Relaxed point defects in ZnTiNb2O8 (P2)

Each is one defect in a periodic cell, named by the atoms that it adds and removes. Nearby atoms may have rearranged, and its site needn't be the most stable one. Unless it was free, the lattice is the bulk crystal's, which may come from another functional.

One interstitial Zn atom (Nb16O64Ti8Zn9, charge +3, atomic moments summing to 0.9 μB), loosely relaxed in r2SCAN:
97
Lattice="9.3984 -5.6872 -0.0043 -9.3984 -5.6872 0.0043 0.2623 -5.6872 -9.9125" pbc="T T T"
Ti -2.041 -14.244 -9.9
Ti 2.638 -14.227 -9.873
Zn 0.262 -11.36 -9.886
Ti -2.027 -8.647 -9.892
Zn 0.21 -5.704 -9.883
O 3.723 -10.14 -9.074
O -0.831 -13.101 -9.017
O 3.816 -13.087 -8.978
O -5.751 -10.148 -9.048
O -1.073 -10.138 -8.986
O 8.336 -10.122 -9.022
O -0.862 -7.434 -9.043
O 3.813 -7.433 -9.01
O 1.537 -14.616 -8.31
O 1.537 -8.959 -8.303
O -3.193 -8.936 -8.313
O 6.227 -8.907 -8.34
O 1.323 -6.178 -8.26
O -3.388 -11.823 -8.24
O 1.352 -11.808 -8.226
O 6.019 -11.823 -8.204
Nb 2.681 -10.632 -7.614
Nb -6.766 -10.733 -7.525
Nb 7.329 -10.673 -7.48
Nb 0.267 -13.477 -7.41
Nb -2.132 -10.692 -7.426
Nb -4.454 -7.83 -7.408
Nb 0.22 -7.815 -7.433
Nb 4.941 -7.824 -7.428
O -0.819 -11.814 -6.632
O 3.852 -11.78 -6.586
O 3.857 -6.151 -6.622
O -0.826 -6.144 -6.64
O -5.707 -8.995 -6.527
O 3.653 -8.961 -6.542
O -1.02 -8.94 -6.498
O 8.412 -8.915 -6.526
O 6.276 -10.054 -5.931
O 1.528 -4.571 -5.895
O 1.42 -13.207 -5.807
O 1.576 -10.315 -5.772
O -3.142 -10.139 -5.841
O 1.343 -7.535 -5.838
O -3.379 -7.399 -5.809
O 6.044 -7.391 -5.835
Zn -4.473 -11.399 -4.955
Ti 7.222 -8.596 -4.976
Zn -4.237 -5.614 -5.009
Zn 2.527 -11.861 -4.946
Zn -0.107 -11.267 -4.892
Ti -6.868 -9 -4.94
Ti -2.203 -8.608 -4.936
Ti 2.542 -8.609 -4.934
Zn 0.108 -5.662 -4.929
O 3.47 -10.311 -4.117
O -5.769 -7.521 -4.081
O -1.007 -7.383 -4.083
O 8.417 -7.385 -4.101
O -1.221 -10.037 -3.955
O 3.72 -7.533 -4.044
O 3.52 -4.581 -3.999
O -1.209 -4.427 -4.039
O -3.37 -8.915 -3.371
O 6.064 -8.932 -3.407
O 1.359 -3.313 -3.361
O 1.191 -11.782 -3.313
O 1.396 -8.963 -3.348
O 5.878 -6.152 -3.251
O -3.534 -6.13 -3.262
O 1.182 -6.148 -3.28
Nb -4.617 -7.792 -2.466
Nb 0.078 -7.826 -2.507
Nb -2.232 -4.996 -2.469
Nb 0.084 -2.144 -2.515
Nb -2.286 -10.674 -2.42
Nb 4.848 -7.831 -2.414
Nb 2.413 -5.056 -2.369
Nb 2.355 -10.638 -2.279
O -5.707 -6.123 -1.665
O -0.978 -6.138 -1.665
O 8.42 -6.139 -1.7
O 3.498 -8.961 -1.587
O -1.18 -8.901 -1.552
O 3.724 -6.185 -1.636
O -1.156 -3.242 -1.573
O 3.502 -3.245 -1.584
O -3.52 -7.409 -0.872
O 1.215 -7.433 -0.898
O -3.305 -4.422 -0.932
O 6.104 -4.426 -0.886
O 1.218 -1.718 -0.931
O 1.321 -10.148 -0.812
O 5.917 -7.418 -0.839
O 1.398 -4.472 -0.839
Zn 4.83 -5.674 -0.015
Zn -4.616 -5.638 -0.018
Ti 2.373 -2.86 -0.037

One interstitial Ti atom (Nb16O64Ti9Zn8, charge +4), loosely relaxed in r2SCAN:
97
Lattice="9.3984 -5.6872 -0.0043 -9.3984 -5.6872 0.0043 0.2623 -5.6872 -9.9125" pbc="T T T"
Ti -2.096 -14.228 -9.857
Zn 4.881 -11.403 -9.902
Zn -4.487 -11.325 -9.907
O 3.794 -13.126 -9.064
O 8.305 -10.151 -9.064
O -1.009 -10.145 -9.088
O 3.595 -10.153 -9.022
O -5.81 -10.137 -8.981
O 3.819 -7.451 -9.046
O -0.916 -7.442 -9.009
O -0.933 -13.079 -8.947
O 1.453 -14.637 -8.331
O 5.98 -11.887 -8.274
O -3.397 -11.836 -8.259
O -3.2 -8.967 -8.333
O 1.489 -8.93 -8.343
O 6.199 -8.942 -8.304
O 1.243 -11.833 -8.175
O 1.276 -6.155 -8.249
Nb -2.114 -10.613 -7.656
Nb 7.293 -10.762 -7.547
Nb 2.578 -10.694 -7.474
Nb 4.879 -7.802 -7.484
Nb 0.208 -13.55 -7.404
Nb -6.876 -10.698 -7.436
Nb -4.532 -7.827 -7.446
Nb 0.208 -7.846 -7.413
O 3.832 -6.156 -6.665
O 3.826 -11.855 -6.647
O -0.879 -6.17 -6.629
O -0.989 -11.791 -6.506
O -1.083 -8.994 -6.547
O 8.339 -9.02 -6.537
O -5.777 -8.938 -6.505
O 3.688 -8.929 -6.527
O 6.172 -10.296 -5.913
O 1.541 -10.049 -5.934
O -3.393 -7.577 -5.851
O 1.504 -4.439 -5.866
O 1.252 -13.073 -5.807
O -3.168 -10.39 -5.826
O 6.101 -7.504 -5.796
O 1.315 -7.4 -5.838
Ti -2.219 -11.892 -4.959
Zn 0.458 -11.281 -4.993
Ti 7.178 -9.078 -4.961
Ti -2.217 -8.672 -4.953
Ti 2.505 -8.6 -4.97
Zn 0.2 -5.704 -4.983
Zn 4.759 -11.39 -4.931
Ti -6.941 -8.599 -4.942
Zn 4.502 -5.593 -4.927
O -1.27 -10.388 -4.085
O 3.457 -10.125 -4.05
O -1.041 -7.576 -4.061
O 8.26 -7.501 -4.123
O -5.749 -7.402 -4.077
O 3.711 -7.385 -4.11
O -1.21 -4.606 -4.001
O 3.421 -4.363 -3.983
O -3.353 -8.994 -3.362
O 6.023 -9.021 -3.379
O 1.342 -8.938 -3.405
O 5.952 -6.105 -3.411
O 1.276 -3.244 -3.386
O 1.13 -11.842 -3.256
O -3.556 -6.168 -3.284
O 1.138 -6.167 -3.27
Nb 2.436 -10.698 -2.476
Nb 4.754 -7.86 -2.513
Nb -4.644 -7.845 -2.497
Nb 0.097 -7.828 -2.461
Nb -2.33 -5.074 -2.369
Nb 2.385 -5.008 -2.444
Nb 0.08 -2.115 -2.439
Nb -2.323 -10.615 -2.257
O -5.712 -6.155 -1.667
O 3.721 -6.145 -1.741
O 8.359 -6.149 -1.655
O -1.235 -8.967 -1.578
O 3.511 -8.948 -1.584
O -1.017 -6.201 -1.643
O -1.235 -3.253 -1.61
O 3.474 -3.243 -1.572
O 5.896 -7.391 -0.97
O 1.373 -10.136 -0.932
O -3.519 -7.441 -0.902
O 1.171 -7.437 -0.852
O 1.366 -4.466 -0.895
O 1.143 -1.762 -0.876
O -3.34 -4.464 -0.85
O 5.974 -4.458 -0.827
Ti -2.339 -2.851 -0.055
Zn 0.051 -11.326 -0.008
Ti 2.353 -8.652 -0.001
Zn 0.081 -5.718 -0.014
Ti 2.346 -2.953 -0.005

One interstitial Ti atom (Nb16O64Ti9Zn8, charge +3, atomic moments summing to 0.9 μB), loosely relaxed in r2SCAN:
97
Lattice="9.3984 -5.6872 -0.0043 -9.3984 -5.6872 0.0043 0.2623 -5.6872 -9.9125" pbc="T T T"
Ti -2.104 -14.242 -9.852
Zn 4.875 -11.404 -9.901
Zn -4.487 -11.342 -9.901
O 3.793 -13.126 -9.065
O -1.002 -10.157 -9.082
O 8.309 -10.162 -9.067
O 3.832 -7.454 -9.055
O -0.917 -13.089 -8.964
O 3.592 -10.156 -9.02
O -5.807 -10.142 -8.983
O -0.915 -7.45 -9.003
O 1.456 -14.632 -8.328
O 5.978 -11.887 -8.274
O -3.387 -11.844 -8.26
O -3.206 -8.966 -8.331
O 6.207 -8.956 -8.306
O 1.49 -8.925 -8.336
O 1.246 -11.827 -8.173
O 1.278 -6.153 -8.246
Nb -2.119 -10.606 -7.652
Nb 7.288 -10.76 -7.545
Nb 2.582 -10.685 -7.474
Nb 4.892 -7.803 -7.464
Nb 0.202 -13.538 -7.41
Nb -6.875 -10.694 -7.436
Nb -4.53 -7.826 -7.445
Nb 0.21 -7.846 -7.411
O 3.829 -6.149 -6.665
O 3.828 -11.85 -6.648
O -0.877 -6.169 -6.628
O -0.99 -11.798 -6.518
O -1.078 -8.993 -6.543
O 8.34 -9.016 -6.539
O -5.777 -8.937 -6.508
O 3.679 -8.933 -6.525
O 6.181 -10.301 -5.91
O 1.534 -10.047 -5.931
O -3.392 -7.574 -5.853
O 1.503 -4.439 -5.865
O 1.257 -13.069 -5.806
O -3.169 -10.375 -5.83
O 6.085 -7.507 -5.802
O 1.316 -7.395 -5.83
Ti -2.219 -11.894 -4.958
Zn 0.449 -11.284 -4.995
Ti 7.179 -9.053 -4.96
Ti -2.217 -8.677 -4.953
Ti 2.507 -8.596 -4.969
Zn 0.197 -5.702 -4.983
Zn 4.763 -11.387 -4.932
Ti -6.943 -8.597 -4.943
Zn 4.51 -5.599 -4.926
O -1.269 -10.374 -4.082
O 3.457 -10.125 -4.052
O -1.042 -7.574 -4.059
O 8.273 -7.506 -4.119
O -5.751 -7.396 -4.085
O 3.705 -7.382 -4.111
O -1.219 -4.614 -4.005
O 3.428 -4.362 -3.987
O -3.357 -8.994 -3.365
O 6.021 -9.016 -3.377
O 1.342 -8.936 -3.404
O 5.952 -6.112 -3.4
O 1.285 -3.247 -3.388
O 1.133 -11.833 -3.257
O -3.559 -6.166 -3.284
O 1.136 -6.163 -3.269
Nb 2.436 -10.693 -2.477
Nb -4.646 -7.844 -2.5
Nb 0.095 -7.827 -2.462
Nb 4.761 -7.849 -2.506
Nb 0.069 -2.114 -2.459
Nb -2.326 -5.071 -2.37
Nb 2.38 -4.999 -2.444
Nb -2.319 -10.61 -2.261
O -5.714 -6.153 -1.669
O 8.35 -6.157 -1.654
O 3.719 -6.139 -1.743
O -1.229 -8.968 -1.58
O 3.507 -8.944 -1.587
O -1.015 -6.202 -1.643
O -1.243 -3.267 -1.61
O 3.474 -3.237 -1.58
O 5.881 -7.4 -0.954
O 1.371 -10.14 -0.93
O -3.52 -7.45 -0.908
O 1.174 -7.438 -0.852
O 1.372 -4.47 -0.895
O 1.131 -1.767 -0.864
O -3.344 -4.476 -0.845
O 5.968 -4.47 -0.833
Ti -2.33 -2.866 -0.062
Zn 0.052 -11.343 -0.013
Ti 2.353 -8.651 -0.001
Zn 0.088 -5.719 -0.014
Ti 2.348 -2.918 -0.004

One interstitial Nb atom (Nb17O64Ti8Zn8, charge +5), loosely relaxed in r2SCAN:
97
Lattice="9.3984 -5.6872 -0.0043 -9.3984 -5.6872 0.0043 0.2623 -5.6872 -9.9125" pbc="T T T"
Ti 2.636 -14.238 -9.866
Zn 0.264 -11.333 -9.862
Ti 2.661 -8.576 -9.908
Zn 0.245 -5.721 -9.9
O -5.741 -10.148 -9.062
O -0.885 -7.393 -9.056
O -0.855 -13.099 -9.021
O 3.809 -13.079 -8.965
O 3.68 -10.14 -9.039
O 8.36 -10.135 -9.049
O 3.816 -7.421 -9.024
O -1.031 -10.085 -8.946
O 1.528 -14.648 -8.318
O 1.526 -8.967 -8.316
O -3.19 -8.931 -8.323
O 6.229 -8.924 -8.312
O 1.32 -6.2 -8.26
O 1.345 -11.858 -8.22
O -3.369 -11.818 -8.241
O 5.997 -11.811 -8.18
Nb -6.762 -10.761 -7.552
Nb 2.573 -10.612 -7.58
Nb 7.377 -10.669 -7.547
Nb -4.462 -7.845 -7.455
Nb 0.162 -7.836 -7.491
Nb 0.222 -13.527 -7.429
Nb -2.108 -10.687 -7.435
Nb 4.948 -7.799 -7.425
O -0.848 -6.149 -6.651
O -0.824 -11.841 -6.63
O 3.881 -6.141 -6.621
O 3.831 -11.787 -6.538
O -5.7 -8.992 -6.536
O 3.673 -8.956 -6.542
O 8.341 -8.969 -6.531
O -1.041 -8.914 -6.476
O 6.212 -10.185 -5.851
O 1.318 -7.488 -5.866
O 1.548 -4.614 -5.892
O 1.365 -13.306 -5.841
O 1.565 -10.255 -5.824
O -3.131 -10.114 -5.847
O 6.058 -7.457 -5.832
O -3.438 -7.344 -5.759
Zn -4.476 -11.329 -4.966
Ti -6.886 -9.026 -4.997
Ti 2.468 -8.587 -5.022
Zn 2.314 -11.925 -4.93
Zn -0.145 -11.212 -4.918
Ti -2.184 -8.625 -4.897
Ti 7.287 -8.53 -4.909
Zn 0.117 -5.728 -4.941
Nb -4.348 -5.645 -4.937
O -0.963 -13.042 -4.091
O 3.598 -10.332 -4.117
O 3.694 -7.529 -4.067
O -5.628 -7.393 -4.125
O -1.004 -7.378 -4.074
O -1.181 -4.427 -4.051
O 3.529 -4.538 -3.985
O -1.209 -10.003 -3.926
O 1.432 -8.987 -3.376
O -3.368 -8.912 -3.358
O 6.077 -8.941 -3.403
O 1.396 -3.253 -3.369
O 1.195 -11.748 -3.3
O 1.182 -6.171 -3.279
O -3.448 -6.124 -3.289
O 5.882 -6.135 -3.275
Nb 0.1 -7.864 -2.51
Nb 4.805 -7.794 -2.498
Nb 0.152 -2.109 -2.475
Nb -2.299 -10.669 -2.393
Nb -4.654 -7.841 -2.436
Nb 2.401 -5.062 -2.381
Nb -2.109 -4.937 -2.416
Nb 2.402 -10.598 -2.278
O -5.669 -6.121 -1.699
O 8.425 -6.13 -1.706
O 3.512 -8.95 -1.59
O -0.942 -6.151 -1.648
O 3.72 -6.175 -1.637
O 3.498 -3.268 -1.569
O -1.141 -3.237 -1.584
O -1.191 -8.893 -1.541
O 1.222 -7.462 -0.912
O -3.516 -7.386 -0.888
O 5.906 -7.417 -0.86
O 1.386 -4.473 -0.858
O -3.258 -4.438 -0.912
O 6.087 -4.419 -0.868
O 1.23 -1.714 -0.907
O 1.341 -10.165 -0.825
Ti -2.334 -8.529 -0.003
Zn 4.792 -5.669 -0.001
Zn -4.606 -5.646 -0.021
Ti -2.346 -2.929 -0.021

O in place of one Zn atom (Nb16O65Ti8Zn7, charge +2), loosely relaxed in r2SCAN:
96
Lattice="9.3984 -5.6872 -0.0043 -9.3984 -5.6872 0.0043 0.2623 -5.6872 -9.9125" pbc="T T T"
Zn 4.995 -11.375 -9.901
Ti 2.667 -14.183 -9.775
Ti 2.707 -8.688 -9.838
O -0.583 -15.902 -9.286
O -5.913 -10.188 -9.096
O -0.976 -7.507 -9.083
O -0.901 -13.193 -9.046
O 3.831 -13.097 -8.995
O -1.147 -10.187 -9.028
O 3.654 -10.171 -8.952
O 3.862 -7.47 -9.02
O -3.282 -8.982 -8.371
O 6.32 -9.011 -8.363
O 1.495 -14.616 -8.271
O -3.414 -11.873 -8.265
O 6.03 -11.864 -8.251
O 1.285 -11.837 -8.26
O 1.472 -8.987 -8.327
O 1.373 -6.245 -8.145
Nb 0.136 -7.776 -7.61
Nb -2.161 -10.705 -7.457
Nb 0.167 -13.467 -7.433
Nb -6.816 -10.727 -7.421
Nb 2.544 -10.712 -7.408
Nb 4.965 -7.868 -7.414
Nb 7.126 -10.673 -7.311
Nb -4.438 -7.864 -7.318
O -0.87 -6.114 -6.714
O 3.832 -11.867 -6.647
O -0.88 -11.835 -6.636
O 8.33 -8.997 -6.594
O -1.058 -8.933 -6.557
O 3.88 -6.169 -6.627
O -5.765 -8.973 -6.524
O 3.62 -8.93 -6.523
O 6.121 -10.249 -5.85
O -3.216 -10.127 -5.904
O 6.054 -7.495 -5.868
O 1.513 -4.514 -5.852
O 1.293 -13.137 -5.827
O 1.527 -10.208 -5.817
O 1.237 -7.473 -5.806
O -3.36 -7.431 -5.809
Zn -4.57 -11.274 -4.952
Ti -7.023 -8.703 -4.954
Ti -2.114 -8.7 -4.963
Ti 2.378 -8.592 -5.028
Zn 0.127 -5.722 -4.992
Zn 0.13 -11.405 -4.925
Ti 7.283 -8.594 -4.883
Zn -4.589 -5.78 -4.938
O -1.248 -10.199 -4.064
O 3.612 -7.486 -4.052
O 8.428 -7.476 -4.116
O -5.778 -7.429 -4.105
O -1.031 -7.449 -4.088
O -1.269 -4.522 -4.098
O 3.524 -10.227 -4.05
O 3.483 -4.434 -4.005
O -3.368 -8.977 -3.384
O 6.041 -8.932 -3.393
O 1.323 -3.252 -3.359
O 1.325 -8.991 -3.326
O -3.572 -6.188 -3.264
O 5.788 -6.17 -3.292
O 1.139 -6.146 -3.282
O 1.135 -11.808 -3.212
Nb 2.516 -10.677 -2.591
Nb -4.703 -7.877 -2.597
Nb -2.316 -10.73 -2.493
Nb 4.689 -7.874 -2.5
Nb 0.089 -7.781 -2.48
Nb -2.288 -5.025 -2.507
Nb 2.419 -5.023 -2.461
Nb 0.127 -2.1 -2.307
O 8.303 -6.242 -1.783
O -5.768 -6.18 -1.667
O 3.68 -6.186 -1.653
O -1.03 -6.15 -1.655
O -1.237 -8.925 -1.643
O -1.21 -3.299 -1.587
O 3.338 -9.003 -1.548
O 3.549 -3.301 -1.537
O -3.397 -4.481 -0.964
O 1.159 -7.484 -0.868
O 5.804 -7.47 -0.905
O -3.576 -7.412 -0.922
O 1.406 -4.495 -0.892
O 6.191 -4.512 -0.807
O 1.249 -1.821 -0.843
O 0.927 -10.199 -0.672
Ti -2.417 -8.499 -0.141
Ti -2.443 -3 -0.074
O 0.022 -10.918 -0.024
Zn -4.734 -5.684 -0.014
Zn 0.002 -5.594 -0.006

O in place of one Zn atom (Nb16O65Ti8Zn7, charge -2), loosely relaxed in r2SCAN:
96
Lattice="9.3984 -5.6872 -0.0043 -9.3984 -5.6872 0.0043 0.2623 -5.6872 -9.9125" pbc="T T T"
Ti -1.966 -14.503 -9.857
Zn -4.433 -11.403 -9.875
Ti 2.719 -8.726 -9.851
O -0.654 -15.898 -9.722
O -0.853 -13.115 -9.098
O 3.854 -13.136 -9.088
O -0.97 -7.542 -9.061
O -5.735 -10.156 -8.98
O -1.095 -10.222 -9.047
O 3.615 -10.237 -9.011
O 3.846 -7.497 -9.033
O -0.827 -15.497 -8.357
O -3.226 -8.985 -8.373
O 1.581 -14.604 -8.34
O 6.001 -11.841 -8.274
O 1.481 -8.995 -8.324
O 6.174 -9.034 -8.287
O -3.387 -11.873 -8.224
O 1.277 -11.914 -8.239
O 1.336 -6.202 -8.174
Nb 0.197 -7.722 -7.606
Nb 0.125 -13.657 -7.473
Nb -2.077 -10.706 -7.475
Nb -4.55 -7.891 -7.504
Nb 2.509 -10.763 -7.446
Nb -6.85 -10.68 -7.448
Nb 4.94 -7.822 -7.371
Nb 7.067 -10.747 -7.204
O -0.875 -11.917 -6.674
O 3.809 -11.893 -6.666
O -1.04 -8.956 -6.599
O 3.626 -8.967 -6.569
O -0.91 -6.18 -6.623
O 3.841 -6.145 -6.637
O -5.763 -8.958 -6.496
O 8.244 -8.945 -6.377
O 1.267 -13.196 -5.877
O 1.518 -10.263 -5.854
O -3.187 -10.152 -5.922
O -3.364 -7.432 -5.925
O 1.469 -4.48 -5.904
O 1.26 -7.547 -5.821
O 6 -7.495 -5.801
O 6.079 -10.254 -5.731
Ti -2.186 -8.634 -5.079
Zn 0.135 -11.47 -4.966
Zn -4.577 -11.223 -4.987
Ti 2.421 -8.681 -5.015
Zn 0.141 -5.681 -4.997
Ti -6.962 -8.606 -4.894
Zn -4.696 -5.832 -4.898
Ti 7.248 -8.576 -4.81
O -1.224 -10.201 -4.119
O 3.487 -10.184 -4.057
O -5.741 -7.468 -4.053
O -1.031 -7.461 -4.142
O 3.627 -7.473 -4.132
O 8.416 -7.451 -4.085
O -1.253 -4.508 -4.054
O 3.418 -4.474 -4.069
O -3.375 -8.958 -3.464
O 1.342 -8.984 -3.394
O 1.184 -11.86 -3.279
O 6.039 -8.955 -3.313
O -3.53 -6.206 -3.278
O 1.135 -6.148 -3.326
O 5.824 -6.113 -3.347
O 1.312 -3.237 -3.345
Nb 4.718 -7.766 -2.577
Nb -2.252 -10.682 -2.539
Nb 2.48 -10.73 -2.485
Nb 0.067 -7.827 -2.549
Nb -2.283 -5.037 -2.485
Nb 2.366 -4.986 -2.488
Nb -4.535 -7.876 -2.4
Nb 0.116 -2.033 -2.276
O -1.272 -8.89 -1.751
O 8.352 -6.189 -1.791
O -5.647 -6.19 -1.664
O -0.99 -6.155 -1.712
O 3.677 -6.131 -1.721
O 3.571 -8.932 -1.614
O -1.197 -3.279 -1.596
O 3.517 -3.301 -1.573
O 1.512 -10.144 -0.953
O -3.463 -7.528 -0.867
O 1.175 -7.48 -0.926
O 5.87 -7.456 -0.921
O -3.328 -4.541 -0.9
O 1.372 -4.531 -0.892
O 6.073 -4.499 -0.935
O 1.276 -1.842 -0.836
Ti 2.324 -8.705 -0.073
Ti -2.427 -2.985 -0.074
Zn 0.005 -5.734 -0.01
Zn 4.725 -5.728 -0.044

O in place of one Zn atom (Nb16O65Ti8Zn7, charge -4), loosely relaxed in r2SCAN:
96
Lattice="9.3984 -5.6872 -0.0043 -9.3984 -5.6872 0.0043 0.2623 -5.6872 -9.9125" pbc="T T T"
Ti 2.687 -8.733 -9.902
Ti -2.296 -14.374 -9.731
O 4.11 -7.689 -9.312
O 3.805 -13.171 -9.097
O -1.134 -10.233 -9.118
O -0.958 -13.137 -9.03
O 3.561 -10.276 -9.048
O -5.825 -10.212 -9.025
O 8.068 -10.111 -9.004
O -0.914 -7.595 -9.044
O 1.417 -9.065 -8.4
O -3.265 -8.961 -8.383
O 1.491 -14.574 -8.348
O 1.238 -11.866 -8.256
O 5.921 -11.852 -8.266
O -3.432 -11.775 -8.248
O 6.059 -8.871 -8.217
O 0.762 -5.635 -8.249
O 2.526 -6.968 -7.788
Nb 0.461 -7.449 -7.656
Nb 0.134 -13.539 -7.486
Nb -6.941 -10.691 -7.477
Nb 2.475 -10.693 -7.453
Nb -2.075 -10.649 -7.503
Nb -4.555 -7.845 -7.477
Nb 7.153 -10.693 -7.422
Nb 4.58 -7.538 -7.388
O -0.896 -11.86 -6.651
O 3.771 -11.858 -6.676
O -1.019 -8.907 -6.663
O -5.832 -8.933 -6.554
O -0.996 -6.2 -6.589
O -5.376 -11.555 -6.469
O 3.602 -8.987 -6.534
O 8.327 -8.988 -6.534
O 1.252 -13.155 -5.858
O -3.088 -10.113 -5.897
O -3.422 -7.467 -5.898
O 5.954 -7.525 -5.881
O 1.476 -10.255 -5.838
O 6.163 -10.206 -5.822
O 1.164 -7.579 -5.771
O 1.49 -4.519 -5.834
Ti -2.066 -8.595 -5.182
Zn 4.769 -11.387 -4.99
Ti 2.395 -8.704 -4.971
Ti 7.137 -8.605 -4.989
Zn 0.062 -5.667 -4.972
Zn 0.065 -11.448 -4.939
Zn -4.449 -11.054 -4.87
Ti -6.984 -8.612 -4.942
O 3.441 -10.193 -4.064
O -1.211 -10.143 -4.052
O 3.592 -7.495 -4.1
O 8.359 -7.497 -4.129
O -5.771 -7.439 -4.1
O -1.052 -7.445 -4.055
O -1.276 -4.506 -4.056
O 3.442 -4.425 -4.05
O -3.372 -8.951 -3.467
O 1.312 -8.967 -3.365
O 6.017 -8.939 -3.387
O 1.284 -3.24 -3.385
O 1.131 -11.843 -3.288
O -3.58 -6.158 -3.333
O 1.112 -6.163 -3.321
O 5.841 -6.096 -3.298
Nb 4.742 -7.77 -2.569
Nb 2.418 -10.711 -2.476
Nb -2.245 -10.619 -2.458
Nb -4.594 -7.881 -2.514
Nb 0.005 -7.866 -2.465
Nb -2.306 -5.032 -2.514
Nb 2.359 -5.005 -2.53
Nb 0.061 -2.052 -2.365
O 8.325 -6.181 -1.762
O -5.709 -6.158 -1.692
O -1.021 -6.158 -1.697
O 3.655 -6.139 -1.734
O 3.469 -3.295 -1.654
O -1.25 -8.945 -1.565
O 3.539 -8.927 -1.615
O -1.222 -3.271 -1.62
O 1.418 -10.107 -0.965
O -3.505 -7.422 -0.984
O -3.354 -4.481 -0.959
O 5.964 -4.434 -0.952
O 1.152 -7.44 -0.896
O 5.857 -7.434 -0.916
O 1.363 -4.528 -0.942
O 1.234 -1.854 -0.884
Ti 2.315 -8.699 -0.07
Zn 4.69 -5.74 -0.052
Zn -4.665 -5.673 -0.045
Zn 0.013 -5.698 -0.039
Ti -2.371 -2.937 -0.037

O in place of one Zn atom (Nb16O65Ti8Zn7, charge +1, atomic moments summing to 0.9 μB), loosely relaxed in r2SCAN:
96
Lattice="9.3984 -5.6872 -0.0043 -9.3984 -5.6872 0.0043 0.2623 -5.6872 -9.9125" pbc="T T T"
Zn -4.468 -11.393 -9.905
Ti 2.659 -14.206 -9.778
Ti 2.71 -8.687 -9.843
O -0.624 -15.802 -9.243
O -0.908 -13.157 -9.051
O -5.875 -10.179 -9.065
O -0.971 -7.519 -9.084
O 3.831 -13.105 -8.994
O -1.144 -10.189 -9.034
O 3.659 -10.179 -8.964
O 3.862 -7.475 -9.014
O -3.271 -8.978 -8.367
O 6.312 -9.004 -8.369
O 6.038 -11.862 -8.268
O 1.289 -11.832 -8.257
O 1.483 -8.993 -8.321
O 1.53 -14.595 -8.247
O -3.408 -11.874 -8.249
O 1.403 -6.27 -8.098
Nb 0.157 -7.762 -7.618
Nb 0.169 -13.479 -7.457
Nb -2.147 -10.702 -7.454
Nb -6.806 -10.723 -7.42
Nb 2.551 -10.713 -7.416
Nb 7.163 -10.678 -7.361
Nb 4.967 -7.869 -7.401
Nb -4.443 -7.868 -7.322
O -0.863 -6.123 -6.712
O 3.845 -11.864 -6.65
O -0.871 -11.836 -6.639
O 8.339 -8.995 -6.597
O -1.05 -8.932 -6.562
O 3.887 -6.173 -6.616
O -5.754 -8.971 -6.502
O 3.628 -8.943 -6.519
O 6.15 -10.261 -5.886
O -3.211 -10.134 -5.906
O 6.061 -7.511 -5.865
O 1.289 -13.14 -5.832
O 1.536 -10.229 -5.818
O 1.223 -7.507 -5.779
O -3.355 -7.434 -5.815
O 1.512 -4.519 -5.843
Zn -4.572 -11.266 -4.951
Ti -2.1 -8.693 -4.972
Ti 2.371 -8.619 -5.017
Zn 0.128 -5.747 -4.989
Zn 0.134 -11.427 -4.926
Ti -7.038 -8.697 -4.941
Ti 7.294 -8.619 -4.894
Zn -4.594 -5.753 -4.945
O -1.248 -10.205 -4.07
O -1.026 -7.455 -4.081
O 3.606 -7.5 -4.057
O 8.443 -7.507 -4.142
O -5.78 -7.43 -4.103
O -1.273 -4.542 -4.097
O 3.491 -10.241 -4.011
O 3.476 -4.439 -4.002
O -3.379 -8.972 -3.406
O 6.036 -8.945 -3.399
O 1.314 -3.246 -3.352
O 1.319 -8.983 -3.327
O -3.587 -6.18 -3.269
O 5.778 -6.172 -3.303
O 1.132 -6.146 -3.278
O 1.126 -11.813 -3.208
Nb -4.698 -7.874 -2.594
Nb -2.326 -10.726 -2.494
Nb 2.473 -10.678 -2.529
Nb 4.691 -7.873 -2.516
Nb 0.092 -7.794 -2.451
Nb -2.296 -5.028 -2.502
Nb 2.407 -5.017 -2.46
Nb 0.106 -2.082 -2.293
O 8.264 -6.271 -1.822
O -1.273 -8.905 -1.669
O -5.776 -6.176 -1.652
O 3.673 -6.186 -1.669
O -1.033 -6.146 -1.659
O -1.219 -3.309 -1.594
O 3.352 -8.991 -1.543
O 3.538 -3.291 -1.543
O -3.399 -4.493 -0.953
O 5.805 -7.476 -0.911
O -3.571 -7.42 -0.923
O 1.17 -7.444 -0.861
O 1.404 -4.495 -0.884
O 6.148 -4.5 -0.84
O 1.241 -1.826 -0.836
O 0.955 -10.084 -0.733
Ti -2.407 -8.524 -0.14
Ti -2.447 -3.002 -0.071
O 0.025 -10.838 -0.023
Zn 4.729 -5.708 -0.012
Zn 0.001 -5.6 -0.006
